Relaxed surfaces of TbK5Cu2F32Ag6 (P2)

Miller indices refer to the conventional cell with roughly a = 8.3 Å, b = 8.3 Å, c = 11.2 Å, beta = 90.1°. A slab's termination, or an adsorbate's site, needn't be the most stable one. Unless it was free, the lattice is the bulk crystal's, which may come from another functional.

A (110) slab (12 Ag, 4 Cu, 64 F, 10 K and 2 Tb atoms), relaxed in r2SCAN with the first 35 atoms held:
92
Lattice="11.282 0 0 -0.0794 11.3154 0 0 0 26.9587" pbc="T T F"
K 11.242 0.073 11.743
Cu 8.486 2.895 11.798
Tb 11.203 5.715 11.76
Ag 2.642 8.431 11.805
Ag 2.602 2.851 11.916
K 5.562 5.584 11.89
Ag 8.451 8.448 11.921
K 5.522 11.271 11.861
F 9.839 3.951 12.32
F 0.937 7.664 12.376
F 3.993 1.814 12.724
F 7.083 9.421 12.839
F 7.425 3.747 12.931
F 9.707 9.468 12.907
F 1.367 1.908 13.001
F 3.551 7.2 12.986
F 9.31 1.176 13.438
F 1.284 5.147 13.521
F 9.927 6.366 13.539
F 3.698 4.536 13.722
F 7.232 6.64 13.698
F 1.337 10.217 13.659
F 3.961 10.285 13.707
F 6.773 0.573 14.061
Ag 8.522 5.546 14.623
Cu 2.637 5.664 14.579
Ag 8.481 0 14.701
K 5.562 2.801 14.661
K 5.522 8.389 14.73
Ag 2.593 11.199 14.684
F 4.003 6.219 15.526
F 1.609 6.753 15.47
F 10.107 10.74 15.466
F 9.756 4.458 15.561
F 7.13 4.734 15.657
F 7.767 1.41 7.974
F 9.382 6.929 7.981
F 4.181 4.786 8.053
F 1.534 4.492 8.208
F 6.849 6.103 8.228
F 3.271 9.402 8.451
F 10.34 0.639 8.636
K 5.733 8.386 8.746
F 4.118 0.411 8.828
K 5.73 2.776 8.821
Ag 8.585 0.094 9.095
Ag 2.791 5.556 9.094
Ag 8.505 5.667 9.057
Cu 2.871 10.679 9.547
F 6.742 10.715 9.56
F 10.191 5.091 9.872
F 4.071 6.693 10.02
F 7.539 4.41 10.186
F 1.422 6.43 10.217
F 9.291 10.098 10.261
F 1.71 9.583 10.455
F 2.506 0.623 10.67
F 9.545 2.02 10.746
F 3.905 3.752 10.811
F 7.143 7.476 10.886
F 1.182 3.912 11.119
F 9.833 7.37 11.05
F 7.134 1.921 11.245
F 4.27 9.184 11.156
F 1.304 0.802 15.712
F 3.967 0.908 15.672
F 7.475 10.137 15.914
F 1.806 4.047 16.376
F 1.079 9.444 16.418
F 3.792 9.468 16.505
F 9.3 7.594 16.607
F 7.012 1.939 16.948
F 4.335 3.462 16.987
F 6.897 7.756 17.099
F 9.588 1.313 17.319
K 11.158 5.683 17.307
Ag 2.648 2.681 17.438
Tb -0.004 11.198 17.374
Ag 2.432 8.509 17.497
Cu 8.312 8.694 17.547
K 5.439 5.706 17.718
K 5.419 11.207 17.69
Ag 8.474 2.84 17.815
F 0.924 1.944 17.982
F 9.746 9.639 18.041
F 3.537 1.411 18.533
F 7.344 4.213 18.469
F 1.118 7.541 18.462
F 3.796 7.586 18.452
F 9.935 3.721 18.638
F 7.334 9.669 18.613
F 1.301 10.514 18.805

A (110) slab (12 Ag, 4 Cu, 64 F, 10 K and 2 Tb atoms), relaxed in r2SCAN with the first 34 atoms held:
92
Lattice="11.282 0 0 -0.0794 11.3154 0 0 0 26.4383" pbc="T T F"
F 9.814 7.367 11.028
F 1.196 3.938 11.101
F 7.12 1.95 11.24
F 4.35 9.073 11.234
K 11.242 0.073 11.743
Cu 8.486 2.895 11.798
Tb 11.203 5.715 11.76
Ag 2.642 8.431 11.805
Ag 2.602 2.851 11.916
K 5.562 5.584 11.89
Ag 8.451 8.448 11.921
K 5.522 11.271 11.861
F 9.839 3.951 12.32
F 0.937 7.664 12.376
F 3.993 1.814 12.724
F 7.083 9.421 12.839
F 7.425 3.747 12.931
F 9.707 9.468 12.907
F 1.367 1.908 13.001
F 3.551 7.2 12.986
F 9.31 1.176 13.438
F 1.284 5.147 13.521
F 9.927 6.366 13.539
F 3.698 4.536 13.722
F 7.232 6.64 13.698
F 1.337 10.217 13.659
F 3.961 10.285 13.707
F 6.773 0.573 14.061
Ag 8.522 5.546 14.623
Cu 2.637 5.664 14.579
Ag 8.481 0 14.701
K 5.562 2.801 14.661
K 5.522 8.389 14.73
Ag 2.593 11.199 14.684
F 7.458 1.199 7.969
F 4.054 4.709 8.003
F 9.321 6.962 8.015
F 1.401 4.488 8.167
F 3.654 10.331 8.23
F 6.778 6.181 8.327
F 10.088 0.779 8.449
F 1.248 10.853 8.377
K 5.457 8.465 8.767
K 5.687 2.852 8.862
Ag 8.485 0.031 9.074
Ag 2.691 5.507 9.057
Ag 8.451 5.711 9.102
Cu 2.744 0.118 9.152
F 6.788 10.499 9.709
F 4.198 0.848 9.843
F 10.141 5.095 9.895
F 4.003 6.604 9.978
F 1.788 1.211 10.148
F 7.508 4.437 10.241
F 1.349 6.42 10.178
F 9.365 10.167 10.248
F 1.808 9.734 10.716
F 9.531 2.009 10.75
F 3.901 3.795 10.858
F 7.142 7.466 10.916
F 10.151 10.655 15.297
F 1.601 6.7 15.538
F 9.731 4.444 15.617
F 3.985 6.112 15.619
F 3.964 0.872 15.719
F 7.093 4.79 15.655
F 1.286 0.77 15.782
F 7.53 10.142 15.975
F 9.332 7.53 16.683
F 4.016 9.296 16.701
F 9.54 1.305 17.048
F 7.003 2.207 16.96
F 1.32 9.578 16.996
F 6.891 7.616 17.14
Tb 11.073 11.119 17.171
F 1.882 3.757 17.321
K -0.025 5.679 17.321
Cu 8.273 8.599 17.596
K 5.604 11.285 17.562
F 4.38 2.863 17.702
Ag 8.621 2.937 17.71
K 5.487 5.36 17.652
Ag 2.683 8.335 17.704
Ag 2.633 2.129 17.985
F 9.72 9.636 18.069
F 0.863 1.314 18.419
F 10.227 3.57 18.498
F 7.704 4.393 18.514
F 3.995 7.238 18.515
F 7.27 9.58 18.647
F 3.386 0.506 18.671
F 1.329 7.451 18.703

A (111) slab (18 Ag, 6 Cu, 96 F, 15 K and 3 Tb atoms), relaxed in r2SCAN with the first 65 atoms held:
138
Lattice="11.3156 0 0 5.7139 12.6565 0 0 0 31.3469" pbc="T T F"
Ag 5.695 6.343 12.036
F 2.274 1.69 12.16
F 12.266 4.737 12.302
F 15.131 10.844 12.385
F 6.874 4.975 12.723
F 11.892 10.557 12.823
F 6.822 10.574 12.986
F 3.913 4.335 13.116
F 9.53 0.659 13.311
K 5.771 2.458 13.278
K 11.399 2.472 13.251
F 4.141 0.18 13.364
F 9.415 4.121 13.381
F 12.561 7.127 13.39
F 6.281 7.523 13.481
F 9.374 6.501 13.975
F 12.52 12.622 14.08
F 1.059 0.244 14.202
F 4.018 6.659 14.412
Cu 11.384 11.298 14.376
Cu 8.48 5.098 14.494
Ag 5.849 11.245 14.467
Ag 2.928 5.047 14.606
F 10.288 9.986 14.717
F 1.945 3.419 14.818
F 4.95 9.547 14.831
F 7.62 3.649 15.036
F 13.024 9.785 15.535
F 4.726 3.151 15.644
F 7.434 6.082 15.569
K 8.553 1.202 15.748
F 10.79 2.54 15.746
Tb 5.68 7.563 15.683
K 11.321 7.571 15.668
F 7.465 8.988 15.658
K 2.965 1.171 15.809
F 10.838 12.099 15.835
F 16.164 11.965 15.943
F 13.231 5.736 16.052
F 10.205 5.092 16.324
F 7.642 11.52 16.617
F 5.019 5.631 16.706
F 3.738 8.209 16.695
Ag 14.298 9.995 16.948
Ag 5.829 3.884 17.045
Ag 8.562 9.874 17.012
Ag 11.376 3.778 17.079
F 13.668 11.782 17.203
F 6.632 2.172 17.345
F 9.496 8.279 17.428
F 1.239 2.41 17.767
F 6.257 7.992 17.866
F 12.503 8.01 18.029
F 9.594 1.77 18.159
K 5.85 12.55 18.321
K 11.478 12.564 18.294
F 3.781 1.556 18.424
F 6.926 4.562 18.433
F 15.536 10.272 18.407
F 9.609 10.751 18.354
F 11.962 4.958 18.524
F 3.739 3.936 19.018
F 6.885 10.058 19.123
F 12.453 10.336 19.245
Cu 5.749 8.733 19.419
F 6.852 0.265 7.981
F 10.696 7.149 8.019
F 0.43 0.054 8.283
K 11.244 4.684 8.447
F 3.734 6.494 8.539
F 8.585 5.631 8.656
F 1.126 2.399 8.86
F 14.929 8.927 8.944
Ag 9.109 7.433 9.044
F 6.603 2.702 9.063
F 9.74 9.267 9.335
Ag 5.824 0.999 9.366
Cu 14.015 7.538 9.421
Cu 11.286 1.209 9.479
F 10.637 11.919 9.649
F 13.055 6.129 9.907
F 7.527 7.73 10.074
F 10.147 0.057 10.156
F 12.797 8.611 10.222
K 5.627 10.073 10.411
F 10.653 2.484 10.55
K 3.001 3.781 10.574
F 5.271 5.119 10.648
F 7.31 12.294 10.572
K 8.242 3.885 10.699
F 10.25 5.68 10.715
F 13.053 11.487 10.657
F 4.726 1.739 10.787
Tb 11.247 10.096 10.767
F 4.508 7.654 11.313
F 7.528 1.411 11.58
F 9.322 10.741 11.715
F 10.575 8.174 11.762
Ag 14.18 12.428 11.977
Ag 8.586 12.543 11.95
Ag 11.407 6.425 12.058
Cu 2.86 2.523 19.545
F 9.694 4.151 19.459
Ag 11.474 8.691 19.468
Ag 8.6 2.533 19.618
F 7.585 0.933 19.829
F 4.761 7.359 19.827
F 10.674 6.932 19.861
F 1.978 1.069 20.075
F 1.832 3.524 20.613
F 10.291 0.533 20.749
Tb 11.408 4.959 20.666
F 10.356 9.377 20.857
F 5.29 9.487 20.918
F 7.621 3.292 21.046
K 8.768 11.363 20.997
K 5.523 4.931 21.084
F 11.144 12.486 21.085
F 4.399 2.376 21.179
K 13.923 11.382 21.255
F 13.137 6.184 21.351
F 13.018 8.91 21.449
F 10.812 3.044 21.727
F 7.6 7.354 21.926
Ag 11.528 1.228 22.059
Ag 5.814 1.44 22.108
F 9.924 5.731 22.137
Ag 14.167 7.622 22.229
F 6.537 12.085 22.402
Ag 9.401 7.582 22.579
F 4.111 6.377 22.917
F 7.245 0.51 22.97
F 6.067 3.013 23.144
F 8.841 9.34 23.135
F 15.026 9.046 23.165
F 1.403 1.894 23.344
F 11.137 7.782 23.298
K 6.248 9.342 23.289

A (11-1) slab (18 Ag, 6 Cu, 96 F, 15 K and 3 Tb atoms), relaxed in r2SCAN with the first 68 atoms held:
138
Lattice="11.3156 0 0 -5.5556 12.5853 0 0 0 31.5864" pbc="T T F"
Ag 5.77 3.7 12.085
F -1.9 8.646 12.073
Ag 2.928 10.182 12.063
F -0.556 5.307 12.219
F 4.769 5.314 12.391
F 1.916 11.753 12.377
F 5.019 12.214 12.852
F 7.562 5.587 13.15
F -1.11 11.585 13.055
F -1.106 3.147 13.243
F 2.274 6.213 13.291
K 0.084 7.556 13.317
K 5.771 7.569 13.344
F -3.695 9.69 13.441
F 1.945 9.378 13.495
F 4.871 2.976 13.663
F 1.63 3.682 13.894
F 4.726 9.88 14.204
F 6.202 0.683 14.478
Ag 5.829 11.441 14.454
F 7.386 3.305 14.606
Ag 2.903 4.941 14.571
Ag 0.06 11.405 14.56
F 1.166 0.373 14.741
Ag 8.483 4.92 14.706
F -1.786 6.519 14.806
F -0.526 9.596 14.755
F 4.141 6.275 15.221
F 9.295 0.468 15.592
F 3.939 0.913 15.728
K -0.074 2.465 15.748
F 1.059 6.985 15.671
Tb 5.6 2.472 15.763
F 6.806 6.721 15.821
K -2.762 8.797 15.828
F 3.658 3.67 15.85
K 2.965 8.828 15.89
F -4.684 10.658 16.006
F 1.239 11.138 16.067
F -1.898 4.299 16.233
F 6.178 4.478 16.725
F 1.108 4.62 16.808
F -1.722 11.069 16.815
F 7.355 1.495 16.882
Cu 8.401 0.045 17.027
Ag 2.848 0.104 17.135
Cu 5.67 6.166 17.06
F 3.781 11.154 17.145
Ag 0.135 6.208 17.156
F 5.125 7.815 17.29
F 1.836 1.675 17.448
F -0.866 7.822 17.462
F 4.94 2.137 17.923
F 10.126 1.507 18.127
F 1.928 8.095 18.222
F 4.574 5.655 18.315
F -3.361 8.721 18.363
K 0.136 10.077 18.415
K 5.765 10.064 18.389
F 1.986 12.198 18.513
F -3.69 11.886 18.567
F -0.763 5.484 18.735
F 7.31 6.19 18.965
F -0.908 12.388 19.276
Ag 5.75 1.363 19.526
Ag -0.019 1.328 19.631
Ag -2.731 7.448 19.643
F 5.155 12.104 19.826
F 4.486 9.229 8.057
K 5.557 4.078 8.238
F 0.606 2.937 8.3
F 7.289 1.848 8.407
F -0.508 10.562 8.39
F 8.141 4.396 8.458
F 2.962 4.343 8.621
F -1.662 8.044 8.674
Ag 2.277 2.612 9.111
Ag 8.731 2.764 9.267
F 5.189 7.048 9.439
Ag -0.195 9.002 9.437
F 1.624 0.8 9.506
Ag 5.673 8.907 9.474
F 6.257 10.801 9.463
F 4.04 2.258 9.832
F 9.553 1.099 9.944
F -1.306 3.76 10.261
F 1.262 9.947 10.277
K 0.06 12.457 10.443
K -2.448 6.307 10.52
F 0.242 7.434 10.498
F 6.611 4.473 10.558
K 2.744 6.349 10.586
F -1.972 10.609 10.556
F 4.017 11.055 10.686
Tb 5.735 12.55 10.767
F 6.894 8.557 10.936
F 1.344 4.177 10.979
F 0.506 1.939 11.734
F 6.677 2.08 11.676
F 3.896 8.55 11.699
F -3.859 11.607 11.875
Cu -2.829 10.133 11.981
Cu 0.059 3.665 12.059
F 0.524 3.203 19.536
F 1.762 5.786 19.583
Ag 2.88 7.39 19.742
F 6.838 2.89 19.828
F 3.935 8.99 19.928
F -1.456 8.764 20.261
Tb -0.01 5.021 20.76
F 1.271 9.161 20.831
F -1.984 6.122 20.899
F 6.838 9.938 20.941
K 5.73 4.978 20.973
F 6.504 0.575 21.076
F 1.146 1.071 21.142
K 2.879 11.304 21.145
F 3.776 6.678 21.239
K -2.444 11.58 21.171
F 3.673 2.698 21.465
F -1.38 3.439 21.457
F 6.803 7.326 21.553
F 0.509 6.953 21.767
F 1.671 4.166 21.982
Cu 0.03 8.685 22.005
Ag 5.841 8.85 22.195
F 9.526 0.874 22.25
F -0.312 10.369 22.274
Ag 8.518 2.504 22.488
Cu 2.289 2.571 22.524
F 7.544 4.111 22.697
F 4.901 10.436 22.792
F 2.836 1.011 23.108
F -1.139 8.231 23.178
F 4.964 7.815 23.497
K 0.244 0.039 23.575
F 7.309 1.599 23.596
F 0.94 2.498 23.636
